Relaxed point defects in CsDyMgSe3 (Cmcm)

Each is one defect in a periodic cell, named by the atoms that it adds and removes. Nearby atoms may have rearranged, and its site needn't be the most stable one. Unless it was free, the lattice is the bulk crystal's, which may come from another functional.

Mg in place of one Se atom (Cs8Dy8Mg9Se23, charge +3, atomic moments summing to 0.3 μB), relaxed in r2SCAN+rVV10:
48
Lattice="6.3319 7.8967 0 4.2213 0 11.0918 10.5532 -7.8967 0" pbc="T T T"
Mg 10.538 -4.555 0.009
Dy 8.359 -0.039 0.035
Dy 4.303 -0.087 0.054
Dy 12.645 -0.109 0.102
Se 10.551 -2.108 0.639
Se 6.308 -1.957 0.64
Se 14.787 -1.949 0.645
Se 8.464 5.968 0.619
Mg 2.068 -0.664 2.789
Mg 6.313 -0.703 2.834
Mg 14.879 -0.577 2.763
Se 8.47 0.71 2.8
Se 12.657 0.742 2.802
Se 4.18 0.82 2.779
Cs 6.404 3.689 2.771
Cs 10.523 3.702 2.836
Mg 10.545 -0.79 2.882
Cs 12.807 -4.093 3.137
Cs 8.293 -4.134 3.226
Se 14.874 -1.809 4.914
Se 8.391 6.027 4.97
Se 6.283 -1.878 5.057
Se 10.572 -1.933 5.106
Dy 4.204 -0.012 5.515
Dy 8.443 -0.022 5.59
Dy 12.66 -0.013 5.611
Dy 16.916 -0.064 5.754
Se 10.57 1.845 6.133
Se 6.319 1.866 6.097
Se 12.616 -6.031 6.159
Se 14.826 1.81 6.2
Cs 14.772 -3.699 7.727
Mg 10.554 0.631 8.337
Mg 6.294 0.699 8.31
Cs 8.482 4.051 8.258
Cs 12.685 4.068 8.32
Se 10.548 7.036 8.301
Cs 10.472 -3.769 8.434
Se 12.667 -0.885 8.37
Se 16.951 -0.858 8.429
Se 8.384 -0.782 8.385
Mg 14.766 0.606 8.418
Mg 19.043 0.691 8.371
Se 10.552 1.835 10.561
Se 6.191 1.9 10.626
Se 12.765 -6.028 10.682
Se 14.8 1.734 10.656
Dy 10.576 7.57 10.987

Mg in place of one Se atom (Cs8Dy8Mg9Se23, charge +1, atomic moments summing to 0.3 μB), relaxed in r2SCAN+rVV10:
48
Lattice="6.3319 7.8967 0 4.2213 0 11.0918 10.5532 -7.8967 0" pbc="T T T"
Mg 10.891 -2.506 0.034
Dy 4.182 -0.051 0.024
Dy 0.04 0.013 0.015
Dy 8.315 0.165 0.025
Dy 12.816 0.357 0.033
Se 6.403 -1.874 0.581
Se 14.634 -1.772 0.559
Se 8.403 5.986 0.6
Mg 10.59 -0.62 2.606
Se 10.551 -7.059 2.797
Mg 2.08 -0.689 2.813
Mg 6.347 -0.686 2.806
Mg 14.745 -0.593 2.778
Se 4.214 0.761 2.795
Se 8.432 0.843 2.788
Se 12.672 0.946 2.813
Cs 6.293 3.771 2.78
Cs 10.522 3.806 2.835
Cs 12.743 -4.203 2.99
Cs 8.452 -4.118 2.969
Se 10.595 -1.831 4.872
Se 14.746 -1.835 4.948
Se 6.35 -1.921 5.003
Se 8.4 5.986 5.019
Dy 8.466 -0.022 5.536
Dy 4.232 -0.083 5.56
Dy 16.86 -0.015 5.578
Dy 12.64 0.051 5.559
Se 12.65 -6.086 6.095
Se 6.339 1.82 6.085
Se 10.531 1.883 6.152
Se 14.779 1.884 6.17
Cs 14.765 -3.849 7.776
Cs 10.557 -3.75 8.274
Se 8.439 -0.851 8.329
Mg 6.335 0.651 8.318
Mg 10.523 0.65 8.337
Mg 19.025 0.652 8.325
Cs 8.384 4.131 8.349
Cs 12.645 4.118 8.318
Se 10.554 7.046 8.35
Se 12.67 -0.816 8.38
Se 16.862 -0.79 8.439
Mg 14.759 0.684 8.373
Se 12.791 -5.869 10.475
Se 6.34 1.872 10.533
Se 10.481 1.911 10.54
Se 14.743 1.912 10.579

Mg in place of one Se atom (Cs8Dy8Mg9Se23, charge -1, atomic moments summing to 0.4 μB), relaxed in r2SCAN+rVV10:
48
Lattice="6.3319 7.8967 0 4.2213 0 11.0918 10.5532 -7.8967 0" pbc="T T T"
Dy 10.516 -7.852 0.007
Dy 4.257 -0.005 0.003
Dy 8.571 0.034 0.032
Dy 12.519 0.014 0.035
Mg 10.583 -2.533 0.168
Se 6.435 -1.873 0.605
Se 14.705 -1.847 0.589
Se 8.437 6.041 0.573
Mg 10.552 -0.69 2.641
Mg 14.736 -0.565 2.749
Cs 6.321 3.801 2.72
Cs 10.576 3.803 2.739
Se 10.56 -7.037 2.78
Mg 2.103 -0.643 2.777
Mg 6.389 -0.625 2.787
Se 4.238 0.815 2.782
Se 8.436 0.913 2.821
Se 12.657 0.916 2.812
Cs 12.729 -4.148 2.931
Cs 8.432 -4.145 3.03
Se 14.761 -1.837 4.91
Se 6.35 -1.856 4.997
Se 10.564 -1.827 4.965
Se 8.44 6.005 4.966
Dy 8.495 0.047 5.519
Dy 12.628 0.064 5.537
Dy 4.228 -0.031 5.555
Dy 16.869 -0.015 5.575
Se 12.656 -6.045 6.099
Se 6.326 1.866 6.124
Se 14.799 1.857 6.218
Se 10.538 1.956 6.155
Cs 14.74 -3.779 7.826
Se 16.931 -0.85 8.295
Se 8.458 -0.821 8.325
Se 12.613 -0.825 8.289
Mg 6.339 0.645 8.331
Mg 10.564 0.681 8.332
Mg 18.982 0.667 8.337
Cs 12.676 4.125 8.347
Se 10.547 7.066 8.333
Cs 10.565 -3.764 8.374
Mg 14.771 0.549 8.407
Cs 8.417 4.122 8.418
Se 12.632 -6.009 10.533
Se 6.343 1.861 10.537
Se 10.581 1.882 10.549
Se 14.78 2.005 10.483
